Relaxed crystal structures

KMgPO4 (P21/c), relaxed in r2SCAN:
{"group": "P2_1/c", "cell": {"a": 8.531, "b": 5.083, "c": 19.061, "beta": 91.82}, "sites": [["K", "4e", 0.0052, 0.2129, 0.0932], ["K", "4e", 0.4779, 0.7227, 0.3396], ["Mg", "4e", 0.1574, 0.2252, 0.7672], ["Mg", "4e", 0.3178, 0.7247, 0.5288], ["P", "4e", 0.2042, 0.7036, 0.1873], ["P", "4e", 0.2967, 0.2463, 0.4354], ["O", "4e", 0.0484, 0.5921, 0.2172], ["O", "4e", 0.1977, 0.6612, 0.1075], ["O", "4e", 0.2196, 0.1742, 0.8648], ["O", "4e", 0.2187, 0.1001, 0.9949], ["O", "4e", 0.225, 0.5027, 0.7032], ["O", "4e", 0.2788, 0.5518, 0.9473], ["O", "4e", 0.3294, 0.5348, 0.2252], ["O", "4e", 0.4719, 0.1819, 0.9346]]}

RbBePO4 (Pna21), relaxed in r2SCAN:
{"group": "Pna2_1", "cell": {"a": 8.6, "b": 8.62, "c": 5.005}, "sites": [["Rb", "4a", 0.5031, 0.7038, 0.25], ["Be", "4a", 0.3218, 0.0891, 0.2577], ["P", "4a", 0.1852, 0.4162, 0.259], ["O", "4a", 0.0088, 0.4014, 0.2626], ["O", "4a", 0.2569, 0.26, 0.336], ["O", "4a", 0.2396, 0.5391, 0.4628], ["O", "4a", 0.242, 0.4643, 0.9793]]}

LiBePO4 (R3), relaxed in r2SCAN:
{"group": "R3", "cell": {"a": 12.863, "c": 8.536}, "sites": [["P", "9b", 0.1997, 0.9967, 0.75], ["P", "9b", 0.8042, 0.019, 0.2481], ["Be", "9b", 0.1944, 0.9803, 0.4161], ["Be", "9b", 0.8017, 0.0048, 0.9147], ["Li", "9b", 0.1911, 0.981, 0.0885], ["Li", "9b", 0.8079, 0.0148, 0.5794], ["O", "9b", 0.2123, 0.1208, 0.7727], ["O", "9b", 0.7821, 0.8915, 0.2784], ["O", "9b", 0.3258, 0.0113, 0.7483], ["O", "9b", 0.6828, 0.0151, 0.2486], ["O", "9b", 0.1261, 0.9153, 0.8857], ["O", "9b", 0.8842, 0.1027, 0.3793], ["O", "9b", 0.1364, 0.9431, 0.5924], ["O", "9b", 0.8648, 0.0604, 0.0864]]}

LiCaPO4 (P31c), relaxed in r2SCAN:
{"group": "P31c", "cell": {"a": 7.495, "c": 9.98}, "sites": [["Li", "6c", 0.0416, 0.2341, 0.26], ["Ca", "6c", 0.0158, 0.5331, 0.4828], ["P", "2a", 0, 0, 0.0049], ["P", "2b", "1/3", "2/3", 0.1887], ["P", "2b", "2/3", "1/3", 0.2602], ["O", "2a", 0, 0, 0.1598], ["O", "2b", "1/3", "2/3", 0.3429], ["O", "2b", "2/3", "1/3", 0.1051], ["O", "6c", 0.2249, 0.1216, 0.9516], ["O", "6c", 0.2148, 0.4464, 0.1318], ["O", "6c", 0.4594, 0.1637, 0.3141]]}

LiBePO4 (Pna21), relaxed in r2SCAN:
{"group": "Pna2_1", "cell": {"a": 9.471, "b": 4.664, "c": 6.217}, "sites": [["Li", "4a", 0.1597, 0.3177, 0], ["Be", "4a", 0.1571, 0.321, 0.5007], ["P", "4a", 0.4079, 0.3206, 0.2503], ["O", "4a", 0.3515, 0.1639, 0.0504], ["O", "4a", 0.3217, 0.2316, 0.4495], ["O", "4a", 0.0638, 0.2537, 0.2842], ["O", "4a", 0.1117, 0.145, 0.7161]]}

LiBePO4 (I-4), relaxed in r2SCAN:
{"group": "I-4", "cell": {"a": 4.409, "c": 7.101}, "sites": [["P", "2a", 0, 0, 0], ["Be", "2c", 0, 0.5, 0.25], ["Li", "2d", 0, 0.5, 0.75], ["O", "8g", 0.1629, 0.2345, 0.1243]]}

LiBePO4 (I-4), relaxed in HSE06:
{"group": "I-4", "cell": {"a": 4.423, "c": 7.104}, "sites": [["P", "2a", 0, 0, 0], ["Be", "2c", 0, 0.5, 0.25], ["Li", "2d", 0, 0.5, 0.75], ["O", "8g", 0.1606, 0.234, 0.1243]]}

LiBePO4 (R3), relaxed in HSE06:
{"group": "R3", "cell": {"a": 12.881, "c": 8.536}, "sites": [["P", "9b", 0.1997, 0.9976, 0.75], ["P", "9b", 0.8048, 0.0194, 0.248], ["Be", "9b", 0.1938, 0.9799, 0.4162], ["Be", "9b", 0.8016, 0.0038, 0.9148], ["Li", "9b", 0.1923, 0.9815, 0.0887], ["Li", "9b", 0.8067, 0.0141, 0.5798], ["O", "9b", 0.2115, 0.121, 0.7727], ["O", "9b", 0.7823, 0.8922, 0.2786], ["O", "9b", 0.3256, 0.0127, 0.7484], ["O", "9b", 0.6841, 0.0162, 0.2489], ["O", "9b", 0.1266, 0.9163, 0.8856], ["O", "9b", 0.8851, 0.1028, 0.3786], ["O", "9b", 0.1367, 0.9437, 0.5928], ["O", "9b", 0.8646, 0.0599, 0.0862]]}

LiMgPO4 (Pnma), relaxed in r2SCAN:
{"group": "Pnma", "cell": {"a": 10.118, "b": 5.89, "c": 4.679}, "sites": [["Li", "4a", 0, 0, 0], ["Mg", "4c", 0.2774, 0.25, 0.982], ["P", "4c", 0.0943, 0.25, 0.4165], ["O", "4c", 0.1004, 0.25, 0.742], ["O", "4c", 0.4522, 0.25, 0.2012], ["O", "8d", 0.1658, 0.0432, 0.2791]]}

LiBePO4 (I-4), relaxed in r2SCAN:
{"group": "I-4", "cell": {"a": 4.359, "c": 7.188}, "sites": [["P", "2a", 0, 0, 0], ["Be", "2c", 0, 0.5, 0.25], ["Li", "2b", 0, 0, 0.5], ["O", "8g", 0.1614, 0.2444, 0.1197]]}
